Relaxed structures from a DFT study of a free-standing 0.84 nm thick (10-10) film of MoP (P-6m2); 6 atomic layers, unlike faces with the top one P-terminated

They can include metastable forms, forms that only their symmetry keeps from distorting, and reference structures, such as a clean host or a free molecule. Many lattices were held, and may come from another functional.

A film (3 Mo and 3 P atoms), relaxed in PBEsol:
6
Lattice="3.1801 0 0 0 3.2359 0 0 0 21.5" pbc="T T F"
Mo 0 0 7.716
P 1.59 1.618 8.358
Mo 0 1.618 10.241
P 1.59 0 11.181
Mo 0 0 13.001
P 1.59 1.618 14.002

A film (3 Mo and 3 P atoms), relaxed in r2SCAN:
6
Lattice="3.1801 0 0 0 3.2359 0 0 0 21.5" pbc="T T F"
Mo 0 0 7.671
P 1.59 1.618 8.332
Mo 0 1.618 10.228
P 1.59 0 11.192
Mo 0 0 13.028
P 1.59 1.618 14.047
